Relaxed structures: amorphous Co58Fe26B10Ta6

A learned potential made each cell by melting and quenching, and DFT then relaxed it at 0 K.

A cell of the glass, with its volume free (10 B, 58 Co, 26 Fe and 6 Ta atoms), relaxed in r2SCAN:
100
Lattice="10.3483 0 0 0 10.3483 0 0 0 10.3483" pbc="T T T"
Co 0.642 5.996 0.076
Co 3.651 3.155 0.321
Co 6.751 0.187 0.594
Fe 2.546 7.408 0.673
Co 1.304 9.887 0.763
B 6.124 8.571 0.876
Co 9.132 0.398 0.975
Co 9.919 4.081 1.138
Co 8.954 6.541 1.125
Fe 0.532 1.768 1.204
Co 4.482 9.575 1.234
Fe 3.081 1.087 1.339
Co 7.81 2.657 1.398
Ta 5.227 4.735 1.491
B 2.111 3.006 1.734
Co 5.428 1.788 1.805
Co 6.585 6.844 1.816
Fe 2.408 5.086 1.931
Co 0.428 7.966 1.874
Co 8.27 8.757 1.917
Co 8.06 4.753 2.427
Co 4.206 7.113 2.386
Co 2.561 9.074 2.536
Co 7.69 0.729 2.801
Co 6.073 9.292 2.835
Co 0.112 5.845 2.875
B 2.144 7.007 2.881
Co 3.697 3.128 2.993
Fe 9.421 2.401 3.141
Co 10.3 10.256 3.138
Co 4.193 0.566 3.426
Co 1.831 1.509 3.357
Co 0.994 3.719 3.432
B 6.333 5.508 3.394
B 9.51 8.285 3.545
Co 8.136 6.805 3.629
B 4.251 8.894 3.645
Ta 6.543 3.228 3.885
Co 1.014 8.056 4.127
Fe 5.803 7.397 4.174
Co 4.37 5.125 4.33
Co 7.837 9.199 4.378
Co 6.215 0.713 4.641
Co 9.008 4.309 4.638
Co 1.767 5.743 4.573
Co 3.371 7.424 4.785
Ta 2.326 9.928 4.892
Co 8.519 1.277 5.005
Co 4.446 2.219 5.092
Fe 2.494 3.579 5.335
Co 6.821 5.585 5.336
Fe 0.433 1.873 5.356
Fe 9.897 9.611 5.438
Ta 9.803 6.765 5.457
Fe 5.166 9.267 5.586
B 7.458 3.89 5.995
Co 7.375 7.691 6.136
Co 0.494 4.415 6.275
Co 6.725 2.136 6.408
Fe 2.703 1.443 6.469
Fe 5.206 4.157 6.474
Fe 4.932 6.889 6.523
Co 1.624 7.862 6.46
Co 7.337 9.952 6.735
Fe 2.954 5.483 6.846
Co 9.035 3.008 6.87
Co 8.545 5.365 7.047
Fe 4.897 0.848 7.149
Co 1.043 10.266 7.129
Fe 3.321 9.266 7.3
Co 9.159 0.833 7.357
Fe 9.681 8.556 7.578
Co 0.815 2.41 7.791
Fe 0.836 6.244 7.906
Co 3.413 3.161 8.002
B 1.622 4.257 8.024
B 7.717 8.107 8.064
B 5.434 2.675 8.165
Co 7.169 3.797 8.174
Co 6.592 6.341 8.165
Co 3.507 7.16 8.408
Co 6.933 1.257 8.578
Ta 5.665 9.064 8.645
Co 9.891 4.36 8.786
Co 9.087 6.668 8.89
Co 1.396 8.557 8.869
Fe 5.014 4.812 8.963
Ta 2.474 0.953 9.1
Fe 8.216 9.819 9.228
Fe 0.056 0.35 9.265
Fe 8.871 2.363 9.592
Fe 2.751 5.301 9.576
Co 4.799 1.107 9.711
Co 3.409 9.148 9.731
Fe 1.381 3.363 10
Co 7.41 7.692 10.078
Fe 6.198 2.898 10.182
Fe 7.601 5.006 10.199
Co 9.859 8.449 10.222
Co 5.026 6.938 10.277

A cell of the glass, with its volume free (10 B, 58 Co, 26 Fe and 6 Ta atoms), relaxed in r2SCAN:
100
Lattice="10.3325 0 0 0 10.3325 0 0 0 10.3325" pbc="T T T"
Co 0.653 3.637 -0.001
Co 2.075 5.41 0.118
Fe 9.267 5.826 0.105
Co 3.146 2.985 0.203
Co 9.537 8.067 0.417
Co 9.604 1.669 0.472
Co 6.611 5.189 0.473
B 6.017 9.533 0.472
B 5.014 6.46 0.558
Fe 6.969 7.665 0.689
Co 1.623 7.831 0.84
Co 7.035 0.884 0.97
Co 0.718 10.186 1.094
Fe 4.351 8.611 1.193
Co 3.133 0.702 1.42
Co 8.703 9.845 1.517
B 5.206 0.252 1.626
Co 7.56 3.044 1.582
Fe 4.397 4.534 1.582
Fe 1.219 2.071 1.786
Co 5.07 2.22 1.776
Co 3.324 6.582 1.843
Co 9.875 3.875 2.004
Co 0.351 6.243 2.042
Co 8.129 5.352 2.168
B 0.212 8.515 2.222
B 3.228 2.693 2.254
Co 2.001 4.388 2.418
Co 5.783 6.596 2.555
Co 9.089 1.551 2.705
Co 6.387 9.224 2.662
Fe 2.209 9.298 2.68
Ta 8.419 7.692 2.895
Co 6.185 4.203 3.112
Fe 6.709 1.496 3.348
Co 4.445 0.229 3.51
Co 4.138 8.276 3.622
Fe 1.983 6.942 3.684
Co 0.456 0.38 3.814
Co 2.505 1.54 3.817
Co 8.37 3.526 3.904
Co 0.405 2.83 4.022
Co 8.471 9.952 4.035
Fe 4.164 3.271 4.134
Fe 10.102 5.377 4.204
Co 3.949 5.8 4.266
Fe 0.153 8.182 4.305
Co 7.694 5.908 4.431
Co 1.946 4.435 4.757
Fe 5.998 7.576 4.838
Fe 6.477 10.154 5.117
Fe 5.73 4.879 5.344
Fe 8.784 1.634 5.385
Co 6.532 2.569 5.422
B 3.525 7.561 5.402
Ta 2.19 9.612 5.416
B 9.927 9.876 5.489
Co 4.335 1.177 5.587
Fe 8.436 8.172 5.662
Co 1.745 6.689 5.949
Co 8.125 4.325 6.047
Co 4.593 9.165 6.202
Ta 2.242 2.362 6.262
B 4.756 3.004 6.262
Co 10.24 3.484 6.299
Co 9.674 6.217 6.445
Fe 3.557 4.642 6.622
B 1.359 4.823 6.693
Fe 7.114 6.363 6.718
Co 0.498 0.734 6.815
Co 0.206 8.571 6.88
Fe 4.639 6.734 7.035
Co 8.428 10.235 7.009
Co 6.612 8.565 7.161
Ta 6.002 0.955 7.501
Co 2.805 8.196 7.533
Co 7.947 2.702 7.569
Fe 5.924 4.165 7.573
Co 3.357 0.311 7.717
B 1.573 9.72 7.891
Co 2.327 5.967 8.128
Co 4.035 2.545 8.164
Co 10.133 2.414 8.433
Co 0.044 5.093 8.423
Co 7.931 5.149 8.449
Fe 8.746 7.535 8.351
Co 2.038 3.726 8.463
Fe 4.891 8.918 8.828
Fe 6.131 6.683 8.979
Co 0.82 7.513 8.955
Ta 9.953 9.979 9.111
Co 7.94 1.274 9.248
Co 4.278 4.981 9.325
Fe 7.356 9.349 9.292
Fe 1.806 1.37 9.389
Co 3.474 7.241 9.687
Ta 5.937 3.017 9.848
Co 2.495 9.473 9.765
Fe 4.627 0.728 9.909
Co 8.617 3.589 9.918

A cell of the glass, with its volume free (10 B, 58 Co, 26 Fe and 6 Ta atoms), relaxed in r2SCAN:
100
Lattice="10.339 0 0 0 10.339 0 0 0 10.339" pbc="T T T"
B 0.262 8.3 0.047
Co 2.033 2.867 0.072
Co 6.331 7.304 0.159
Fe 4.767 2.689 0.261
Fe 9.311 2.071 0.436
Co 10.004 6.114 0.593
Fe 4.096 7.373 0.662
Fe 3.07 0.736 0.774
Fe 5.998 5.014 0.784
Ta 3.311 4.929 0.912
Co 7.047 0.837 0.985
Co 1.703 7.127 0.956
Co 8.401 4.281 1.149
Co 5.126 9.37 1.216
Fe 0.548 4.077 1.307
Co 1.157 9.623 1.297
Fe 7.885 6.585 1.609
Co 9.444 8.38 1.794
Co 0.878 1.623 1.877
Co 6.745 2.872 1.99
Fe 9.082 0.399 2.166
B 4.925 3.627 2.176
Fe 4.864 1.179 2.323
Co 2.926 2.853 2.481
B 3.095 6.748 2.519
Co 3.089 8.718 2.484
Fe 5.457 7.238 2.681
Co 6.952 9.339 2.675
Fe 9.257 2.83 2.971
Co 1.826 5.265 2.968
Co 9.589 5.261 3.026
Co 2.641 0.463 3.107
B 1.009 3.441 3.178
Fe 4.327 5.2 3.356
Ta 0.728 7.426 3.537
Co 0.547 9.912 3.543
Ta 6.935 4.824 3.572
B 8.821 9.365 3.711
Co 8.088 7.458 3.758
Ta 7.068 1.367 3.92
Fe 4.809 9.617 4.029
Co 5.035 2.902 4.096
Fe 1.046 1.857 4.442
Co 9.243 0.807 4.687
Co 2.833 3.904 4.707
Ta 3.332 7.038 4.85
Co 0.537 4.41 4.903
Co 3.329 1.388 5.022
Fe 6.057 6.993 5.055
Fe 8.586 3.574 5.171
Co 9.302 6.104 5.185
Co 2.052 9.379 5.296
Fe 7.16 9.37 5.395
Co 9.649 8.775 5.489
Co 4.907 4.861 5.655
Co 5.414 0.933 5.823
B 7.978 7.484 5.85
Co 6.392 3.163 6.006
Co 1.034 7.05 6.115
B 1.669 3.155 6.162
Co 4.878 8.669 6.229
B 10.064 0.329 6.427
Co 10.111 2.46 6.383
Co 7.444 5.377 6.484
Fe 7.881 1.279 6.597
Fe 3.83 2.901 6.76
Co 1.703 1.103 6.861
Fe 2.394 5.201 6.878
Fe 10.162 4.818 7.146
Co 4.554 6.393 7.271
Co 2.776 8.028 7.323
Fe 9.313 7.133 7.377
Fe 3.708 10.313 7.39
Co 0.775 9.354 7.602
Co 6.289 10.016 7.633
Co 8.094 3.333 7.725
Fe 8.652 9.477 7.782
Ta 6.743 7.448 7.878
Co 5.683 2.097 8.048
Co 1.444 3.066 8.151
Co 5.956 4.532 8.189
Co 9.824 1.326 8.321
Co 3.301 1.718 8.839
Co 3.768 4.186 8.818
Co 0.85 7.26 8.804
Co 4.701 8.503 8.943
Co 7.656 1.118 9.05
B 9.733 5.862 8.963
Co 3.065 6.55 9.082
Co 7.803 5.464 9.294
Co 9.683 3.835 9.368
Fe 1.365 5.033 9.414
B 5.059 6.112 9.365
Co 1.255 0.728 9.571
Co 2.463 8.978 9.63
Fe 5.127 0.425 9.662
Co 8.75 7.696 9.67
Co 7.054 3.117 9.908
Co 7.082 9.337 9.898
Co 9.436 10.013 10.126

A cell of the glass, with its volume free (10 B, 58 Co, 26 Fe and 6 Ta atoms), relaxed in r2SCAN:
100
Lattice="10.3307 0 0 0 10.3307 0 0 0 10.3307" pbc="T T T"
Fe 3.566 4.23 0.099
Co 4.433 0.008 0.233
Fe 8.193 1.702 0.245
Co 7.161 7.235 0.185
B 5.957 1.444 0.333
Co 9.349 5.808 0.256
Fe 3.235 8.157 0.349
Ta 1.786 10.224 0.68
Co 1.25 4.055 0.808
Co 4.917 6.253 0.798
Co 7.166 5.011 1
Co 0.256 1.829 1.116
Co 9.084 3.71 1.212
Fe 0.704 7.928 1.162
Co 9.14 10.017 1.206
Co 4.198 2.095 1.356
Co 5.391 8.433 1.412
B 7.359 8.841 1.644
Fe 2.728 6.134 1.691
Fe 8.753 7.351 2.005
Co 6.842 2.812 2.058
Fe 6.442 0.431 2.289
Co 4.982 4.531 2.341
Co 0.45 5.775 2.293
Co 2.254 1.743 2.542
Co 6.5 6.51 2.598
Fe 8.9 1.661 2.82
Ta 3.8 9.748 2.768
Co 0.607 10.276 2.798
Co 0.385 3.406 2.968
Fe 2.709 4.049 2.976
B 10.217 8.469 2.973
Fe 8.543 5.042 3.194
Co 1.886 8.087 3.193
Co 4.23 6.87 3.297
Fe 8.444 9.389 3.464
Co 4.859 2.537 3.574
Co 6.043 8.624 3.725
B 7.817 7.1 4.023
B 0.144 4.998 4.228
Co 2.009 6.029 4.313
Co 9.845 7.022 4.319
Co 0.541 1.613 4.414
Fe 6.996 1.906 4.431
Co 6.546 4.296 4.368
Co 5.04 0.408 4.7
Fe 2.172 10.107 4.694
Fe 3.027 2.062 4.83
Co 9.143 3.381 4.803
B 6.955 10.096 4.754
Co 6.025 6.599 4.976
Co 10.326 9.315 5.029
Co 3.514 8.088 5.235
Co 1.441 3.676 5.308
Ta 3.993 4.83 5.265
Co 8.856 0.806 5.357
B 1.314 7.649 5.357
Co 7.962 8.407 5.636
Fe 8.37 5.697 5.858
Co 0.487 5.598 6.117
Fe 5.571 8.804 6.228
Fe 5.229 2.541 6.258
Co 7.553 3.034 6.514
Fe 3.714 0.307 6.573
Fe 6.912 0.483 6.715
Ta 0.951 1.26 6.84
Co 6.325 4.989 6.838
B 6.754 7.076 6.819
Co 1.6 9.103 6.813
Co 10.015 7.603 6.885
Fe 9.974 3.617 6.991
Fe 2.314 6.609 7.078
Co 4.744 6.682 7.117
Co 2.959 2.58 7.158
Fe 9.391 9.759 7.31
Co 4.081 4.452 7.838
Fe 8.911 1.721 7.899
Co 3.604 8.527 7.901
Co 7.272 8.727 8.046
B 5.852 3.493 8.187
Fe 10.127 5.741 8.345
Co 7.94 6.476 8.278
Co 5.202 10.256 8.348
Co 1.798 4.343 8.358
Co 2.654 0.195 8.686
Co 6.718 1.727 8.716
Ta 8.001 4.08 8.901
B 8.216 0.083 8.964
Co 4.363 2.074 8.96
Co 1.405 8.291 8.955
Co 5.812 5.555 9.128
Co 3.462 6.368 9.169
Co 5.356 8.048 9.294
Fe 0.02 0.542 9.362
Co 10.267 3.109 9.36
Ta 9.293 8.266 9.592
Fe 2.128 2.245 9.747
Co 1.346 6.147 10.053
Co 5.817 3.447 10.309
Co 6.828 9.87 10.279
